Relaxed crystal structures

LiSr2RhH4 (I4/mmm), relaxed in r2SCAN:
{"group": "I4/mmm", "cell": {"a": 5.405, "c": 7.706}, "sites": [["Li", "2a", 0, 0, 0], ["Sr", "4d", 0, 0.5, 0.25], ["Rh", "2b", 0, 0, 0.5], ["H", "8h", 0.2738, 0.2738, 0]]}

SrLaH6 (R-3m), relaxed in r2SCAN:
{"group": "R-3m", "cell": {"a": 3.984, "c": 20.049}, "sites": [["La", "3a", 0, 0, 0], ["Sr", "3b", 0, 0, 0.5], ["H", "6c", 0, 0, 0.1208], ["H", "6c", 0, 0, 0.2818], ["H", "6c", 0, 0, 0.3733]]}

KLi2SrH6 (Fm-3m), relaxed in r2SCAN:
{"group": "Fm-3m", "cell": {"a": 7.718}, "sites": [["K", "4a", 0, 0, 0], ["Sr", "4b", 0.5, 0.5, 0.5], ["Li", "8c", 0.25, 0.25, 0.25], ["H", "24d", 0, 0.25, 0.25]]}

NaLi2SrH6 (Fm-3m), relaxed in r2SCAN:
{"group": "Fm-3m", "cell": {"a": 7.455}, "sites": [["Na", "4a", 0, 0, 0], ["Sr", "4b", 0.5, 0.5, 0.5], ["Li", "8c", 0.25, 0.25, 0.25], ["H", "24d", 0, 0.25, 0.25]]}

Li3Sr4H12 (Im-3m), relaxed in r2SCAN:
{"group": "Im-3m", "cell": {"a": 7.548}, "sites": [["Sr", "8c", 0.25, 0.25, 0.25], ["Li", "6b", 0, 0.5, 0.5], ["H", "12e", 0.2594, 0, 0], ["H", "12d", 0.25, 0, 0.5]]}

Sr2CuH6 (Fm-3m), relaxed in r2SCAN:
{"group": "Fm-3m", "cell": {"a": 7.442}, "sites": [["Sr", "8c", 0.25, 0.25, 0.25], ["Cu", "4a", 0, 0, 0], ["H", "24e", 0.231, 0, 0]]}

LiSr2NiH6 (Fm-3m), relaxed in r2SCAN:
{"group": "Fm-3m", "cell": {"a": 7.506}, "sites": [["Sr", "8c", 0.25, 0.25, 0.25], ["Ni", "4a", 0, 0, 0], ["Li", "4b", 0.5, 0.5, 0.5], ["H", "24e", 0.2331, 0, 0]]}

SrCaCuH6 (F-43m), relaxed in r2SCAN:
{"group": "F-43m", "cell": {"a": 7.244}, "sites": [["Sr", "4c", 0.25, 0.25, 0.25], ["Ca", "4d", 0.75, 0.75, 0.75], ["Cu", "4a", 0, 0, 0], ["H", "24f", 0.2359, 0, 0]]}

SrCaCuH6 (P4/nmm), relaxed in r2SCAN:
{"group": "P4/nmm", "origin": 2, "cell": {"a": 5.116, "c": 7.23}, "sites": [["Ca", "2a", 0.75, 0.25, 0], ["Sr", "2b", 0.75, 0.25, 0.5], ["Cu", "2c", 0.25, 0.25, 0.2331], ["H", "2c", 0.25, 0.25, 0.0022], ["H", "2c", 0.25, 0.25, 0.4742], ["H", "8j", 0.4863, 0.4863, 0.2353]]}

Sr2CuH6 (I4/mmm), relaxed in r2SCAN:
{"group": "I4/mmm", "cell": {"a": 3.816, "c": 13.809}, "sites": [["Cu", "2a", 0, 0, 0], ["Sr", "4e", 0, 0, 0.3557], ["H", "4c", 0, 0.5, 0], ["H", "4d", 0, 0.5, 0.25], ["H", "4e", 0, 0, 0.1136]]}

Li3Sr4H12 (I4/mmm), relaxed in r2SCAN:
{"group": "I4/mmm", "cell": {"a": 3.866, "c": 28.141}, "sites": [["Li", "2a", 0, 0, 0], ["Li", "4e", 0, 0, 0.1331], ["Sr", "4e", 0, 0, 0.4327], ["Sr", "4e", 0, 0, 0.2984], ["H", "4c", 0, 0.5, 0], ["H", "4d", 0, 0.5, 0.25], ["H", "4e", 0, 0, 0.0672], ["H", "4e", 0, 0, 0.2079], ["H", "8g", 0, 0.5, 0.1331]]}

SrCaCuH6 (P4/nmm), relaxed in PBEsol:
{"group": "P4/nmm", "origin": 2, "cell": {"a": 5.057, "c": 7.144}, "sites": [["Ca", "2a", 0.75, 0.25, 0], ["Sr", "2b", 0.75, 0.25, 0.5], ["Cu", "2c", 0.25, 0.25, 0.2332], ["H", "2c", 0.25, 0.25, -0.001], ["H", "2c", 0.25, 0.25, 0.4756], ["H", "8j", 0.4893, 0.4893, 0.2353]]}

SrCaCuH6 (P63mc), relaxed in PBEsol:
{"group": "P6_3mc", "cell": {"a": 5.033, "c": 8.276}, "sites": [["Ca", "2b", "1/3", "2/3", 0.89], ["Sr", "2a", 0, 0, 0.6357], ["Cu", "2b", "1/3", "2/3", 0.2679], ["H", "6c", 0.1685, 0.8315, 0.3827], ["H", "6c", 0.4935, 0.5065, 0.1497]]}

Sr3Cu2H9 (P-3m1), relaxed in PBEsol:
{"group": "P-3m1", "cell": {"a": 5.201, "c": 6.418}, "sites": [["Sr", "1a", 0, 0, 0], ["Sr", "2d", "1/3", "2/3", 0.6613], ["Cu", "2d", "1/3", "2/3", 0.1745], ["H", "3e", 0.5, 0, 0], ["H", "6i", 0.1755, 0.8245, 0.316]]}

Sr3Cu2H9 (P-3m1), relaxed in r2SCAN:
{"group": "P-3m1", "cell": {"a": 5.261, "c": 6.494}, "sites": [["Sr", "1a", 0, 0, 0], ["Sr", "2d", "1/3", "2/3", 0.661], ["Cu", "2d", "1/3", "2/3", 0.1745], ["H", "3e", 0.5, 0, 0], ["H", "6i", 0.177, 0.823, 0.3139]]}

Sr3Ag2H9 (P-3m1), relaxed in PBEsol:
{"group": "P-3m1", "cell": {"a": 5.399, "c": 6.683}, "sites": [["Sr", "1a", 0, 0, 0], ["Sr", "2d", "1/3", "2/3", 0.6606], ["Ag", "2d", "1/3", "2/3", 0.1804], ["H", "3e", 0.5, 0, 0], ["H", "6i", 0.1649, 0.8351, 0.3286]]}

Sr2CuH6 (P-3m1), relaxed in r2SCAN:
{"group": "P-3m1", "cell": {"a": 5.169, "c": 4.316}, "sites": [["Cu", "1a", 0, 0, 0], ["Sr", "2d", "1/3", "2/3", 0.7423], ["H", "6i", 0.1619, 0.8381, 0.2222]]}
